Relaxed surfaces of In2Ni6O9 (R-3)

Miller indices refer to the conventional cell with roughly a = 5.3 Å, c = 21.8 Å. A slab's termination, or an adsorbate's site, needn't be the most stable one. Unless it was free, the lattice is the bulk crystal's, which may come from another functional.

A (2-1-16) slab (10 In, 30 Ni and 45 O atoms), relaxed in r2SCAN+U:
85
Lattice="9.0819 0 0 3.0273 9.1034 0 0 0 23.2585" pbc="T T F"
O 3.036 8.984 6.972
O 2.873 0.193 7.327
O 6.212 0.197 7.321
Ni 4.543 1.564 7.329
In 4.626 7.553 7.266
In 10.511 7.558 7.264
Ni 1.438 1.569 7.42
Ni 7.613 1.611 7.415
O 3.035 3.041 7.407
O 9.075 3.013 7.409
O 6.065 3.053 7.407
Ni 4.529 4.457 7.45
Ni 7.555 4.607 7.411
O 5.919 5.871 7.38
O 9.219 5.859 7.371
O 3.024 6.018 7.37
Ni 1.539 4.457 7.456
O 4.543 1.538 9.331
Ni 9.08 3.073 9.449
O 1.6 1.651 9.476
O 7.481 1.658 9.476
Ni 3.062 3.081 9.501
Ni 6.023 3.09 9.483
O 4.524 4.546 9.521
O 1.536 4.56 9.515
O 7.57 4.569 9.474
Ni 6.082 6.012 9.484
Ni 9.061 6.005 9.47
Ni 3.021 6.07 9.507
O 4.627 7.433 9.473
O 10.506 7.434 9.469
In 6.043 9.082 9.476
In 9.097 9.087 9.471
O 7.571 7.544 9.642
O 9.081 3.071 11.478
In 1.512 1.508 11.63
In 7.57 1.512 11.628
O 2.917 3.169 11.626
O 6.167 3.175 11.616
Ni 4.543 4.573 11.581
Ni 7.603 4.616 11.636
Ni 10.558 4.606 11.633
O 3.026 6.072 11.607
O 6.054 6.062 11.629
Ni 4.506 7.507 11.623
Ni 10.633 7.517 11.626
O 5.942 8.948 11.643
O 9.192 8.955 11.632
O 9.083 6.051 11.652
Ni 7.566 7.55 11.678
O 3.029 9.052 11.781
O 4.538 4.579 13.617
O 7.585 7.578 13.737
O 10.574 7.564 13.744
O 1.601 1.362 13.783
O 7.482 1.37 13.783
In 3.012 3.037 13.788
In 6.066 3.041 13.783
O 1.603 4.689 13.79
O 7.482 4.691 13.786
Ni 3.048 6.118 13.788
Ni 6.026 6.112 13.775
Ni 9.088 6.053 13.751
O 4.539 7.554 13.785
Ni 6.087 9.034 13.775
Ni 9.048 9.042 13.758
Ni 3.029 9.051 13.809
O 4.539 1.482 13.927
Ni 1.469 1.409 15.843
Ni 7.645 1.453 15.839
Ni 4.554 7.516 15.848
Ni 7.58 7.666 15.809
Ni 10.569 7.666 15.803
O 0.007 0.008 15.85
Ni 4.539 1.456 15.929
O 2.87 2.823 15.937
O 6.209 2.828 15.931
O 9.084 6.105 15.889
O 2.89 6.265 15.887
O 6.19 6.252 15.879
O 6.045 9.07 15.852
O 9.074 9.082 15.851
In 1.597 4.566 15.995
In 7.482 4.57 15.993
O 9.072 3.139 16.287

A (2-1-13) slab (10 In, 30 Ni and 45 O atoms), relaxed in r2SCAN+U:
85
Lattice="8.0338 0 0 1.7111 8.9192 0 0 0 26.7033" pbc="T T F"
O 2.827 8.707 7.464
O 1.541 2.767 7.639
O 2.122 5.784 7.637
Ni 2.489 1.091 7.952
Ni 2.982 4.055 8.002
Ni 3.625 6.988 7.953
O 4.114 2.295 8.548
O 4.693 5.273 8.546
O 5.28 8.23 8.52
Ni 5.067 0.574 8.928
Ni 5.646 3.543 8.916
Ni 6.233 6.51 8.924
In 7.988 0.012 9.074
O 6.772 1.762 9.281
O 7.32 4.76 9.319
O 7.93 7.755 9.286
In 8.602 3.013 9.413
In 9.163 5.912 9.413
O 1.735 1.174 10.041
O 2.404 4.167 9.996
O 2.89 7.189 10.042
Ni 4.642 8.354 10.439
Ni 3.476 2.459 10.484
Ni 4.047 5.355 10.483
O 4.585 0.667 10.934
O 5.155 3.637 10.934
O 5.735 6.603 10.929
Ni 6.242 1.867 11.307
Ni 6.882 4.851 11.33
Ni 7.393 7.847 11.303
O 7.886 3.019 11.601
O 8.49 6.172 11.606
O 7.406 0.12 11.749
In 1.144 1.371 12.102
In 2.267 7.222 12.103
O 4.054 8.47 12.391
O 2.997 2.403 12.56
O 3.613 5.582 12.559
Ni 4.618 3.737 12.91
Ni 4.052 0.719 12.974
Ni 5.213 6.76 12.963
O 5.734 1.985 13.348
O 6.314 4.954 13.335
O 6.865 7.935 13.361
Ni 7.415 3.251 13.722
Ni 7.966 6.128 13.734
Ni 6.849 0.233 13.786
O 0.437 1.566 14.137
O 1.532 7.307 14.137
O 1.091 4.418 14.306
In 2.29 2.598 14.594
In 2.878 5.666 14.593
O 4.061 3.849 14.949
O 3.582 0.95 15.095
O 4.688 6.716 15.09
Ni 5.225 2.102 15.389
Ni 5.786 5.041 15.394
Ni 6.296 8.037 15.367
O 6.312 0.333 15.763
O 6.882 3.303 15.762
O 7.444 6.286 15.767
Ni 7.992 1.51 16.213
Ni 9.131 7.533 16.214
Ni 8.536 4.535 16.257
O 1.698 2.795 16.655
O 2.255 5.699 16.654
O 2.74 8.721 16.701
In 2.866 0.955 17.284
In 4.016 6.976 17.284
O 4.696 2.207 17.415
O 5.248 5.134 17.411
O 5.858 8.129 17.377
In 3.479 3.956 17.622
Ni 5.822 0.426 17.78
Ni 6.401 3.396 17.769
Ni 6.946 6.379 17.773
O 7.354 1.674 18.148
O 7.899 4.658 18.177
O 8.486 7.615 18.15
Ni 0.945 2.878 18.744
Ni 1.52 5.901 18.743
Ni 2.163 8.834 18.695
O 1.893 1.203 19.058
O 3.023 7.105 19.06
O 2.319 4.181 19.232
